Relaxed surfaces of SbMnFeCo (P21/m)

Miller indices refer to the conventional cell with roughly a = 5.5 Å, b = 4.2 Å, c = 5.5 Å, beta = 120.0°. A slab's termination, or an adsorbate's site, needn't be the most stable one. Unless it was free, the lattice is the bulk crystal's, which may come from another functional.

A (001) slab (6 Co, 6 Fe, 6 Mn and 6 Sb atoms, net moment 50.9 μB), relaxed in r2SCAN:
24
Lattice="4.4051 0 0 0 5.5838 0 0 0 27.1294" pbc="T T F"
Sb 1.101 2.823 7.017
Mn 1.101 0.023 7.161
Fe 3.304 4.382 8.024
Co 3.304 1.135 8.101
Fe 1.101 1.248 9.41
Co 1.101 4.35 9.399
Sb 3.304 2.793 10.298
Mn 3.304 0.02 10.376
Mn 1.101 2.678 11.965
Sb 1.101 5.492 12.003
Co 3.304 3.941 12.834
Fe 3.304 1.519 12.91
Fe 1.101 3.825 14.22
Co 1.101 1.404 14.296
Sb 3.304 5.436 15.126
Mn 3.304 2.666 15.164
Sb 1.101 2.552 16.832
Mn 1.101 5.324 16.754
Co 3.304 0.995 17.731
Fe 3.304 4.096 17.72
Co 1.101 4.21 19.028
Fe 1.101 0.962 19.105
Mn 3.304 5.321 19.969
Sb 3.304 2.522 20.112

A (10-1) slab (6 Co, 6 Fe, 6 Mn and 6 Sb atoms, net moment 50.4 μB), relaxed in r2SCAN:
24
Lattice="4.4051 0 0 0 5.5078 0 0 0 27.3841" pbc="T T F"
Sb 1.101 2.708 6.989
Co 1.101 0.019 7.652
Mn 3.304 4.104 7.925
Fe 3.304 1.237 7.998
Mn 1.101 1.444 9.598
Fe 1.101 4.222 9.551
Co 3.304 0.015 10.036
Sb 3.304 2.803 10.472
Sb 1.101 5.493 11.984
Co 1.101 2.779 12.179
Mn 3.304 1.366 12.914
Fe 3.304 3.89 13.042
Fe 1.101 1.708 14.343
Mn 1.101 4.232 14.47
Co 3.304 2.819 15.205
Sb 3.304 0.104 15.4
Sb 1.101 2.794 16.912
Co 1.101 0.075 17.348
Fe 3.304 1.375 17.833
Mn 3.304 4.154 17.786
Fe 1.101 4.361 19.386
Mn 1.101 1.493 19.459
Co 3.304 0.07 19.732
Sb 3.304 2.89 20.395

A (100) slab (6 Co, 6 Fe, 6 Mn and 6 Sb atoms, net moment 50.4 μB), relaxed in r2SCAN:
24
Lattice="4.4051 0 0 0 5.6278 0 0 0 27.0508" pbc="T T F"
Sb 3.304 2.927 6.975
Fe 3.304 0.019 7.575
Mn 1.101 1.528 7.917
Co 1.101 4.465 8.025
Co 3.304 1.397 9.469
Mn 3.304 4.164 9.555
Fe 1.101 0.039 10.03
Sb 1.101 2.812 10.382
Sb 3.304 0.11 11.874
Fe 3.304 2.862 12.187
Mn 1.101 4.298 12.711
Co 1.101 1.632 12.839
Co 3.304 4.146 14.212
Mn 3.304 1.48 14.34
Fe 1.101 2.916 14.864
Sb 1.101 0.04 15.177
Sb 3.304 2.965 16.669
Fe 3.304 0.11 17.02
Mn 1.101 1.614 17.496
Co 1.101 4.38 17.582
Co 3.304 1.313 19.026
Mn 3.304 4.25 19.134
Fe 1.101 0.131 19.475
Sb 1.101 2.851 20.076

A (010) slab (6 Co, 6 Fe, 6 Mn and 6 Sb atoms, net moment 50.9 μB), relaxed in r2SCAN:
24
Lattice="5.5078 0 0 2.7987 4.8826 0 0 0 25.2929" pbc="T T F"
Sb 5.586 3.24 6.903
Mn 1.484 0.818 7.092
Fe 4.4 0.71 7.298
Co 2.86 3.454 7.342
Co 5.558 1.518 9.311
Mn 6.845 4.054 9.325
Fe 3.922 4.243 9.349
Sb 2.833 1.681 9.375
Fe 4.383 0.68 11.53
Sb 5.491 3.214 11.541
Mn 1.41 0.799 11.554
Co 2.782 3.43 11.565
Co 5.525 1.452 13.728
Mn 6.896 4.083 13.739
Sb 2.815 1.669 13.751
Fe 3.924 4.203 13.763
Fe 4.385 0.639 15.944
Sb 5.473 3.202 15.918
Mn 1.461 0.828 15.968
Co 2.749 3.365 15.982
Co 5.447 1.429 17.951
Fe 3.907 4.172 17.995
Mn 6.823 4.064 18.201
Sb 2.721 1.643 18.39

A (130) slab (16 Co, 16 Fe, 16 Mn and 16 Sb atoms, net moment 136.6 μB), relaxed in r2SCAN:
64
Lattice="5.6278 0 0 -2.5893 14.9969 0 0 0 25.2915" pbc="T T F"
Mn 1.613 14.671 7.253
Sb 0.05 5.734 7.494
Sb 0.116 12.374 7.531
Co -1.586 14.514 7.58
Fe 2.844 5.436 7.959
Fe 2.88 12.496 7.993
Mn 4.39 3.36 8.103
Co 1.525 3.609 8.454
Mn -1.253 10.27 8.547
Sb 2.707 1.306 8.839
Co 1.427 10.316 8.766
Sb 2.914 8.038 9
Fe -0.021 1.066 9.059
Fe 0.085 8.093 9.231
Mn -1.01 13.824 9.805
Co 1.962 14.016 9.752
Co 4.214 5.737 9.935
Mn 1.379 5.841 9.92
Fe 2.852 3.819 10.456
Sb 2.942 11.617 10.549
Sb 0.057 3.397 10.62
Fe 0.182 11.363 10.582
Mn 1.507 9.248 11.08
Co -1.152 9.39 11.058
Mn 4.191 1.099 11.291
Co 1.203 0.952 11.351
Fe 2.907 6.852 11.84
Sb 0.03 7.102 11.902
Fe 3.074 14.016 12.088
Sb 0.313 13.757 12.178
Co 1.612 4.902 12.429
Mn 4.238 4.795 12.46
Mn -1.2 11.496 12.831
Co 1.427 11.389 12.863
Sb 2.726 2.534 13.113
Fe -0.035 2.275 13.204
Sb 3.008 9.188 13.39
Fe 0.132 9.439 13.452
Co 4.425 0.342 13.94
Mn 1.437 0.195 14.001
Co 4.191 6.9 14.234
Mn 1.532 7.043 14.212
Sb 0.096 4.674 14.742
Fe 2.857 4.928 14.709
Sb 2.981 12.894 14.672
Fe 0.186 12.472 14.835
Mn 1.659 10.449 15.371
Co -1.175 10.554 15.357
Co 1.076 2.275 15.539
Mn 4.049 2.467 15.486
Fe 2.954 8.198 16.061
Fe 0.021 0.228 16.233
Sb 0.124 8.253 16.292
Co 1.612 5.975 16.525
Sb 0.331 14.985 16.453
Mn 4.292 6.021 16.745
Co 1.514 12.682 16.838
Mn -1.352 12.931 17.188
Fe 0.159 3.795 17.299
Fe 0.194 10.855 17.332
Co 4.624 1.777 17.712
Sb 2.922 3.917 17.76
Sb 2.989 10.557 17.798
Mn 1.425 1.62 18.039

A (12-2) slab (14 Co, 14 Fe, 14 Mn and 14 Sb atoms, net moment 118.9 μB), relaxed in r2SCAN:
56
Lattice="7.1469 0 0 0.1179 9.5573 0 0 0 26.4285" pbc="T T F"
Sb 4.097 1.616 7.106
Fe 5.01 4.199 7.052
Mn 6.612 0.791 8.094
Mn 3.08 8.784 8.058
Co 3.123 3.763 8.297
Co 6.604 5.29 8.487
Sb 1.996 6.206 8.514
Sb 5.782 7.841 8.677
Fe 2.04 1.423 8.979
Fe 5.601 3.124 9.022
Mn 4.46 5.504 9.63
Mn 1.006 3.885 9.73
Co 1.121 8.795 9.681
Co 4.394 0.628 9.838
Fe 3.467 8.053 10.536
Fe 7.192 6.279 10.598
Sb 7.007 1.57 10.716
Sb 3.491 3.069 10.725
Co 6.147 4.161 11.254
Mn 5.96 8.658 11.386
Mn 2.354 0.684 11.469
Co 2.232 5.434 11.515
Sb 4.781 6.297 12.34
Sb 1.328 7.919 12.332
Fe 4.803 1.182 12.381
Fe 1.252 3.387 12.404
Mn 0.167 5.551 13.136
Co 3.861 8.732 13.124
Co 7.117 0.691 13.305
Mn 3.665 3.873 13.292
Fe 2.58 6.036 14.024
Fe 6.176 8.242 14.048
Sb 2.504 1.504 14.097
Sb 6.198 3.126 14.089
Co 1.6 3.989 14.914
Mn 5.019 0.766 15.042
Mn 1.478 8.739 14.959
Co 4.832 5.262 15.175
Sb 0.341 6.354 15.703
Sb 3.972 7.853 15.712
Fe 3.787 3.144 15.83
Fe 0.365 1.371 15.893
Co 6.585 8.795 16.591
Co 2.71 0.628 16.747
Mn 2.826 5.539 16.699
Mn 6.519 3.92 16.799
Fe 5.378 6.299 17.406
Fe 1.792 8 17.45
Sb 5.197 1.582 17.751
Sb 1.835 3.218 17.914
Co 4.375 4.134 17.941
Co 0.709 5.661 18.131
Mn 4.366 8.633 18.334
Mn 0.752 0.639 18.37
Sb 6.882 7.807 19.322
Fe 5.969 5.224 19.376

A (031) slab (16 Co, 16 Fe, 16 Mn and 16 Sb atoms, net moment 136 μB), relaxed in r2SCAN:
64
Lattice="5.5838 0 0 2.4328 15.105 0 0 0 26.6404" pbc="T T F"
Co 1.379 0.083 7.54
Fe 4.65 0.052 7.516
Sb 2.943 2.259 7.607
Mn 5.743 2.311 7.87
Sb 5.361 13.323 8.68
Fe 1.568 4.405 8.817
Co 4.043 4.351 8.892
Mn 2.565 13.311 8.891
Sb 5.514 6.582 9.009
Mn 2.734 6.612 9.297
Fe 1.111 0.425 9.717
Co 4.147 0.527 9.757
Fe 4.24 8.811 10.104
Co 6.664 8.753 10.167
Sb 2.581 10.919 10.31
Mn 2.704 2.761 10.425
Mn 5.388 11.131 10.43
Sb 5.501 2.866 10.548
Fe 3.79 4.965 11.201
Co 1.394 5.052 11.188
Co 3.687 13.447 11.245
Fe 6.843 13.522 11.237
Mn 5.387 7.253 11.804
Sb 2.602 7.415 11.937
Sb 2.721 0.53 12.042
Mn 5.508 0.561 12.042
Fe 6.442 9.512 12.431
Co 4.057 9.625 12.401
Fe 1.572 3.08 12.843
Co 3.951 2.984 12.854
Mn 2.436 11.887 12.991
Sb 5.239 12.015 13.09
Sb 5.45 5.127 13.551
Mn 2.669 5.256 13.65
Fe 3.533 14.063 13.797
Co 6.738 14.158 13.787
Co 6.632 7.517 14.239
Fe 4.247 7.63 14.209
Mn 2.748 1.476 14.598
Sb 5.535 1.507 14.598
Sb 2.503 9.728 14.704
Mn 5.302 9.889 14.836
Fe 3.846 3.62 15.403
Co 1.418 3.695 15.395
Fe 6.899 12.178 15.439
Co 3.711 12.091 15.453
Sb 5.187 14.276 16.093
Mn 5.301 6.012 16.21
Mn 2.401 14.382 16.216
Sb 2.524 6.223 16.33
Fe 6.449 8.332 16.537
Co 4.025 8.389 16.473
Co 4.109 1.51 16.884
Fe 1.561 1.613 16.923
Mn 2.371 10.531 17.343
Sb 5.175 10.56 17.631
Mn 2.54 3.832 17.749
Co 6.646 12.792 17.748
Fe 3.537 12.737 17.824
Sb 5.328 3.82 17.96
Mn 4.946 14.832 18.771
Sb 7.746 14.883 19.033
Co 1.293 1.954 19.1
Fe 3.606 1.985 19.124

A (12-1) slab (12 Co, 12 Fe, 12 Mn and 12 Sb atoms, net moment 102.3 μB), relaxed in r2SCAN:
48
Lattice="5.5078 0 0 0.0897 10.7128 0 0 0 26.9746" pbc="T T F"
Mn 1.437 0.155 7.338
Fe 4.371 0.058 7.555
Sb 2.886 8.563 7.968
Co 0.179 8.845 8.334
Sb 2.863 2.151 8.631
Co 0.057 1.587 9.081
Mn 4.27 6.484 9.087
Fe 1.685 6.485 9.316
Sb 0.108 4.26 9.818
Fe 1.344 10.407 9.837
Mn 4.12 10.365 9.909
Co 2.859 4.482 10.182
Co 2.82 8.063 10.864
Sb 0.087 8.197 10.863
Mn 1.465 2.155 11.111
Fe 4.293 2.155 11.148
Fe 3.911 6.093 11.732
Mn 1.334 5.9 11.78
Co 5.483 0.229 12.016
Sb 2.772 10.57 12.249
Co 5.533 3.616 12.804
Sb 2.822 3.822 12.842
Fe 1.652 8.147 13.176
Mn 4.181 8.292 13.187
Mn 4.126 1.593 13.788
Fe 1.147 1.738 13.799
Sb 5.485 6.063 14.133
Co 2.774 6.269 14.171
Sb 0.117 10.027 14.726
Co 2.824 9.656 14.958
Fe 4.396 3.792 15.243
Mn 1.464 3.985 15.194
Fe 4.013 7.73 15.827
Mn 1.334 7.73 15.864
Sb 2.712 1.688 16.112
Co 5.486 1.822 16.11
Co 5.448 5.403 16.792
Fe 1.544 10.191 17.138
Mn 4.276 10.232 17.066
Sb 2.691 5.625 17.157
Fe 1.113 3.4 17.659
Mn 4.037 3.401 17.888
Co 2.742 8.298 17.894
Sb 5.443 7.734 18.343
Co 2.62 1.04 18.64
Sb 5.42 1.322 19.007
Fe 3.936 9.827 19.419
Mn 1.362 9.73 19.636

A (130) slab (16 Co, 16 Fe, 16 Mn and 16 Sb atoms, net moment 136.8 μB), relaxed in r2SCAN:
64
Lattice="5.6278 0 0 -2.5893 14.9969 0 0 0 25.7511" pbc="T T F"
Sb 2.82 0.942 7.057
Fe -0.024 0.705 7.534
Mn -1.083 13.668 7.864
Mn 1.5 5.58 8.066
Co 1.724 13.818 8.111
Sb 3.006 11.467 8.283
Co 3.872 5.375 8.446
Sb -0.014 3.335 8.54
Fe 2.734 3.311 8.697
Fe 0.257 11.446 8.799
Mn 1.623 9.288 9.212
Co 1.342 1.037 9.499
Mn 4.152 1.13 9.493
Co -1.105 9.532 9.453
Sb -0.027 7.155 9.677
Fe 2.893 6.921 9.982
Fe 3.037 14.098 10.113
Sb 0.258 13.802 10.294
Co 1.751 4.854 10.542
Mn 4.394 4.715 10.68
Co 1.485 11.455 10.912
Mn -1.341 11.615 10.861
Fe 0.04 2.25 11.362
Sb 2.785 2.515 11.393
Fe 0.14 9.592 11.53
Sb 2.991 9.229 11.649
Mn 1.348 0.201 12.079
Co 4.372 0.326 12.062
Co 4.183 6.861 12.234
Mn 1.438 6.976 12.163
Fe 0.135 12.604 12.834
Sb 2.878 12.954 12.777
Fe 2.903 4.98 12.917
Sb 0.161 4.631 12.974
Co -1.144 10.723 13.517
Mn 1.6 10.609 13.588
Co 1.256 2.262 13.689
Mn 4.28 2.387 13.672
Sb 0.048 8.356 14.102
Fe 2.898 7.992 14.221
Sb 2.843 0.073 14.358
Fe -0.04 0.338 14.39
Co 1.553 6.13 14.84
Mn 4.38 5.97 14.891
Mn -1.355 12.869 15.071
Co 1.288 12.731 15.21
Sb 2.78 3.783 15.457
Fe 0.002 3.487 15.638
Fe 0.146 10.664 15.769
Sb 3.066 10.43 16.074
Mn 1.476 1.458 16.258
Co 4.286 1.551 16.253
Co 4.144 8.052 16.298
Mn 1.415 8.297 16.54
Fe 2.782 6.139 16.952
Fe 0.305 14.274 17.054
Sb 3.052 14.249 17.212
Co -0.834 12.209 17.305
Sb 0.033 6.118 17.468
Co 1.314 3.767 17.64
Mn 1.539 12.004 17.685
Mn 4.121 3.917 17.887
Fe 0.024 1.883 18.217
Sb 2.807 1.646 18.694

A (12-3) slab (16 Co, 16 Fe, 16 Mn and 16 Sb atoms, net moment 136.6 μB), relaxed in r2SCAN:
64
Lattice="7.0527 0 0 -1.4798 11.9134 0 0 0 25.1764" pbc="T T F"
Fe 0.544 6.553 6.704
Mn 3.122 1.634 7.337
Sb 5.698 2.835 7.307
Sb 2.652 10.963 7.779
Co 1.482 8.403 7.906
Mn 6.599 0.315 8.126
Co 0.086 4.888 8.164
Fe 2.271 6.181 8.227
Fe 1.067 2.571 8.636
Mn 3.832 8.525 8.579
Sb -0.702 9.801 8.629
Sb 4.799 5.926 9.026
Co 3.46 3.475 9.086
Co 2.053 0.337 9.21
Mn 0.108 7.178 9.511
Fe 4.463 1.331 9.581
Mn 5.891 3.567 10.031
Fe 1.783 9.521 10.006
Sb 1.373 4.735 10.337
Co 4.104 10.597 10.252
Co 2.658 7.264 10.512
Sb -0.097 1.119 10.795
Fe 4.995 8.382 10.904
Mn 2.402 2.233 10.984
Mn -0.492 10.495 11.34
Fe 3.942 4.518 11.404
Sb 1.988 11.714 11.615
Co 6.168 5.626 11.767
Co 4.793 2.312 12.014
Sb 0.506 8.021 12.148
Mn 3.006 9.236 12.263
Fe 0.006 3.523 12.452
Fe 4.583 11.301 12.725
Mn 1.583 5.589 12.913
Sb 4.083 6.804 13.029
Co 1.276 0.599 13.162
Co 5.473 9.199 13.409
Sb 2.601 3.111 13.561
Mn 5.081 4.329 13.836
Fe 0.647 10.307 13.772
Mn 3.667 0.678 14.192
Fe -0.407 6.443 14.273
Sb 6.166 1.792 14.382
Co 1.931 7.56 14.665
Sb 3.216 10.09 14.84
Co 0.485 4.228 14.924
Mn -1.302 11.258 15.146
Fe 2.806 5.304 15.171
Fe 1.606 1.58 15.596
Mn 4.481 7.647 15.665
Co 4.016 2.574 15.967
Co 1.129 11.35 16.09
Sb -0.21 8.899 16.151
Fe 5.002 0.34 16.541
Sb 5.291 5.023 16.548
Mn 0.757 6.299 16.598
Fe 2.318 8.644 16.949
Co 4.502 9.937 17.013
Mn 6.523 2.596 17.051
Co 3.107 6.422 17.27
Sb 1.937 3.862 17.397
Mn 2.947 1.277 17.84
Sb 0.371 0.076 17.869
Fe 4.045 8.272 18.473

A (012) slab (12 Co, 12 Fe, 12 Mn and 12 Sb atoms, net moment 101.7 μB), relaxed in r2SCAN:
48
Lattice="5.5838 0 0 2.6722 10.0407 0 0 0 25.2947" pbc="T T F"
Sb 2.68 9.253 6.971
Sb 2.904 2.298 7.231
Mn 5.455 9.524 7.228
Mn 5.681 2.079 7.445
Co 1.328 4.419 7.456
Fe 4.644 4.558 7.49
Fe 6.636 6.947 7.51
Co 4.277 7.166 7.687
Sb 2.807 5.597 9.243
Co 1.259 0.637 9.296
Fe 4.417 0.678 9.332
Mn 5.621 5.686 9.435
Fe 1.152 3.199 9.5
Co 4.275 3.214 9.57
Mn 2.722 8.36 9.661
Sb 5.509 8.387 9.764
Sb 2.763 1.693 11.34
Mn 5.563 1.708 11.387
Co 3.941 6.816 11.507
Fe 7.126 6.826 11.547
Mn 2.669 4.434 11.732
Fe 3.851 9.403 11.684
Co 7.024 9.43 11.713
Sb 5.469 4.443 11.8
Sb 5.459 7.908 13.495
Fe 1.494 2.948 13.61
Co 3.904 2.921 13.582
Mn 2.675 7.917 13.563
Fe 3.802 5.525 13.747
Co 6.987 5.535 13.788
Mn 2.693 0.602 13.907
Sb 5.493 0.617 13.955
Sb 5.42 3.964 15.531
Mn 2.623 3.991 15.634
Co 6.653 9.137 15.724
Fe 4.192 9.152 15.795
Mn 5.308 6.665 15.86
Fe 3.839 1.632 15.963
Co 1.413 1.673 15.999
Sb 2.537 6.754 16.052
Co 6.651 5.185 17.607
Mn 2.575 0.231 17.85
Fe 4.293 5.404 17.785
Fe 6.284 7.793 17.805
Co 4.016 7.932 17.839
Sb 5.352 0.012 18.063
Mn 5.474 2.827 18.067
Sb 2.665 3.098 18.323
